Relaxed structures from a DFT study of an N vacancy in a stack of amorphous ZrO2 between TiN(001) electrodes

They can include metastable forms and reference structures, such as a clean host or a free molecule. Learned potentials proposed many of the starting structures, and made any amorphous part.

A periodic cell (N64O104Ti65Zr52, net moment 0.9 μB), relaxed in r2SCAN:
285
Lattice="10.79 0 0 0 10.79 0 -0.0182 1.309 27.4217" pbc="T T T"
N 3.298 1.679 0.02
Ti 9.582 2.938 0.032
Ti 6.993 4.628 0.031
N 4.11 8.337 0.002
Ti 3.706 10.44 0.048
N 5.779 0.025 0.093
Ti 7.804 0.384 0.079
Ti 1.302 1.265 0.078
Ti 5.296 2.066 0.066
N 0.802 3.336 0.067
Ti 2.827 3.748 0.054
Ti 0.406 5.394 0.072
N 2.448 5.823 0.088
Ti 4.526 6.239 0.056
N 6.608 6.647 0.061
Ti 8.653 7.046 0.068
Ti 2.059 7.929 0.116
Ti 6.158 8.703 0.112
Ti 10.401 9.563 0.086
N 1.635 9.994 0.127
N 7.856 0.43 2.137
Ti 9.929 0.863 2.072
N 5.355 2.103 2.135
Ti 7.423 2.486 2.076
N 9.515 2.922 2.106
N 2.868 3.757 2.135
Ti 4.926 4.184 2.128
N 7.019 4.577 2.089
Ti 9.104 4.973 2.078
N 0.383 5.412 2.139
Ti 2.456 5.819 2.116
N 4.521 6.239 2.143
N 8.682 7.063 2.118
Ti 8.269 9.161 2.103
N 10.347 9.557 2.147
N 1.22 1.267 2.155
Ti 3.297 1.694 2.15
Ti 0.805 3.357 2.177
Ti 6.582 6.644 2.156
Ti 0.005 7.48 2.155
N 2.046 7.898 2.178
Ti 4.098 8.306 2.159
N 6.185 8.729 2.157
Ti 1.62 9.965 2.191
N 3.704 10.4 2.157
Ti 5.79 10.813 2.17
Ti 7.87 0.431 4.249
N 7.442 2.5 4.216
Ti 9.515 2.911 4.244
N 4.947 4.17 4.24
Ti 7.02 4.569 4.211
N 9.088 4.992 4.232
Ti 0.293 5.392 4.24
N 6.613 6.657 4.243
Ti 8.681 7.074 4.228
Ti 6.184 8.742 4.249
N 8.267 9.15 4.245
N 9.922 0.843 4.256
Ti 1.192 1.262 4.271
N 3.289 1.675 4.271
Ti 5.374 2.107 4.257
N 0.793 3.336 4.268
Ti 2.889 3.677 4.258
Ti 4.602 6.26 4.255
N 10.748 7.484 4.251
Ti 2.029 7.981 4.26
N 4.113 8.323 4.267
Ti 10.328 9.555 4.261
N 1.627 9.986 4.282
Ti 3.711 10.396 4.295
N 5.785 10.811 4.269
Ti 7.431 2.489 6.341
N 2.863 3.776 6.345
N 7.018 4.58 6.335
Ti 6.594 6.676 6.328
Ti 10.774 7.481 6.336
N 7.86 0.426 6.379
Ti 9.919 0.856 6.434
N 1.205 1.265 6.368
Ti 3.282 1.689 6.407
N 5.365 2.096 6.37
N 9.511 2.925 6.368
Ti 0.801 3.378 6.362
Ti 4.929 4.184 6.36
Ti 9.095 4.994 6.381
N 0.38 5.42 6.365
Ti 2.441 5.847 6.412
N 4.524 6.248 6.356
N 8.682 7.069 6.359
N 2.047 7.903 6.405
Ti 4.124 8.303 6.373
N 6.193 8.732 6.386
Ti 8.274 9.139 6.37
N 10.343 9.556 6.393
Ti 1.619 9.953 6.385
N 3.705 10.388 6.386
Ti 5.803 10.799 6.375
Ti 1.137 1.254 8.411
Ti 5.446 2.069 8.421
N 7.434 2.489 8.434
Ti 2.863 3.824 8.384
Ti 7.021 4.587 8.419
Ti 0.341 5.473 8.434
Ti 4.54 6.327 8.439
N 6.615 6.667 8.396
Ti 8.643 7.076 8.442
Ti 3.722 10.293 8.421
Ti 7.862 0.404 8.458
N 3.278 1.646 8.463
Ti 9.447 2.928 8.457
N 0.806 3.38 8.5
N 4.938 4.182 8.51
N 9.074 5.007 8.544
N 2.447 5.839 8.466
N 10.76 7.482 8.472
Ti 2.044 7.892 8.544
N 4.144 8.321 8.533
Ti 6.23 8.729 8.481
N 8.269 9.119 8.493
Ti 10.362 9.488 8.46
N 1.62 9.991 8.511
N 5.805 10.816 8.543
N 9.907 0.829 8.629
O 2.981 3.592 10.45
O 6.938 4.514 10.403
O 9.591 2.978 10.49
O 4.601 6.338 10.528
O 8.622 6.968 10.486
Zr 3.142 1.495 10.58
O 1.092 1.587 10.579
O 5.2 2.096 10.589
O 2.256 7.997 10.589
O 6.245 8.823 10.613
O 10.142 9.471 10.618
O 3.972 10.376 10.639
O 7.926 10.954 10.7
Zr 4.95 4.385 10.787
Zr 9.976 0.84 10.942
Zr 0.894 3.836 10.92
Zr 8.834 5.001 10.945
Zr 5.967 11.052 11.291
Zr 4.25 8.245 11.352
Zr 8.213 8.688 11.424
Zr 0.821 8.607 11.874
O 1.881 4.982 12.267
O 10.305 4.325 12.521
O 0.62 10.523 12.557
O 3.152 1.545 12.658
O 10.088 7.662 12.69
O 9.542 1.597 12.779
O 5.228 4.254 12.822
O 7.85 4.81 12.817
O 5.47 9.774 12.816
O 4.726 7.163 13.043
O 7.482 7.477 13.026
O 2.709 8.852 12.989
O 6.181 1.375 13.093
O 8.423 9.875 13.25
Zr 8.836 3.281 13.729
Zr 6.313 5.944 13.752
Zr 2.351 10.815 13.799
Zr 4.584 2.54 13.851
Zr 1.115 4.76 14.031
Zr 9.779 11.075 14.383
O 2.961 3.7 14.472
Zr 8.995 7.803 14.481
Zr 6.485 10.447 14.483
O 1.778 6.584 14.649
Zr 3.555 7.674 14.709
O 0.986 0.953 14.873
O 10.495 3.317 14.915
O 4.076 11.469 14.865
O 8.065 1.388 14.956
O 10.498 9.241 14.97
O 4.827 5.981 15.2
O 7.81 3.937 15.327
O 10.048 6.087 15.334
O 7.444 6.599 15.489
O 5.119 8.919 15.507
O 2.456 9.502 15.527
O 7.769 9.15 15.583
O 5.247 3.101 15.7
Zr 3.749 4.584 16.182
O 1.594 4.46 16.364
O 6.106 11.253 16.464
O 10.061 11.416 16.542
Zr 7.112 2.369 16.622
Zr 0.311 2.435 16.688
O 3.082 6.955 16.735
Zr 0.635 9.906 16.738
Zr 3.984 10.498 16.691
Zr 8.656 5.215 16.773
Zr 0.993 6.422 16.762
Zr 6.63 8.142 17.016
O 10.573 8.02 17.235
O 1.879 1.08 17.4
O 9.204 3.035 17.451
O 6.918 4.306 17.668
O 3.829 3.907 18.049
O 10.368 5.401 17.975
O 8.024 6.793 18.01
O 5.07 9.244 18.042
O 5.341 6.724 18.103
O 2.381 9.355 18.065
O 4.296 0.957 18.241
O 7.65 9.298 18.417
O 7.476 1.558 18.564
O 0.778 3.049 18.641
Zr 3.605 7.669 18.705
O 10.636 9.895 18.733
Zr 2.861 2.375 18.812
O 1.824 6.491 18.774
Zr 9.314 8.259 18.957
Zr 6.102 10.901 19.039
Zr 6.332 5.375 19.263
Zr 9.137 2.488 19.603
Zr 0.702 5.13 19.753
Zr 1.559 10.171 19.772
O 7.851 4.044 20.175
O 5.202 1.607 20.396
O 9.941 6.562 20.377
O 2.419 1.109 20.495
O 10.573 1.074 20.539
O 2.311 3.711 20.467
O 3.931 6.739 20.52
O 3.51 9.438 20.459
O 5.245 4.303 20.595
O 7.209 6.583 20.701
O 6.13 9.958 20.8
O 9.103 9.072 20.899
O 10.272 3.825 20.961
O 1.195 8.717 21.017
O 8.042 1.622 21.21
Zr 3.527 4.93 21.606
O 1.572 6.055 21.557
Zr 6.282 2.801 21.73
Zr 8.664 5.287 21.667
Zr 1.145 2.361 21.82
Zr 4.187 11.223 21.773
Zr 6.943 8.4 21.889
Zr 3.131 8.048 22.039
Zr 9.316 10.927 21.974
Zr 10.521 7.749 22.115
O 5.289 7.906 22.624
O 5.503 1.434 22.933
O 2.771 1.597 22.867
O 8.381 7.11 22.899
O 7.569 4.031 22.966
O 10.423 1.686 23.093
O 1.864 3.901 23.065
O 4.593 3.99 23.08
O 10.263 5.683 23.148
O 10.439 9.624 23.113
O 3.577 9.754 23.131
O 7.772 10.063 23.091
O 3.446 6.265 23.247
O 1.424 7.802 23.428
Zr 1.474 5.744 23.899
Zr 3.315 2.759 24.534
Zr 9.06 6.386 24.823
Zr 4.768 5.731 24.859
Zr 0.243 8.886 24.961
Zr 10.248 2.138 25.134
Zr 7.275 3.612 25.105
Zr 4.067 9.706 25.125
Zr 7.987 10.338 25.113
O 8.014 1.678 25.196
O 6.949 5.745 25.197
O 9.358 4.149 25.279
O 2.891 4.918 25.332
O 1.369 2.571 25.391
O 5.236 3.533 25.411
O 0.294 6.697 25.432
O 4.461 7.605 25.434
O 8.853 8.417 25.368
O 10.191 10.846 25.428
O 3.74 11.746 25.427
O 2.095 9.331 25.536
O 6.087 10 25.454
N 7.399 3.78 27.314
N 4.908 5.503 27.332
N 9.054 6.291 27.293
N 9.944 2.154 27.35
N 10.769 8.803 27.396
N 8.225 10.438 27.388
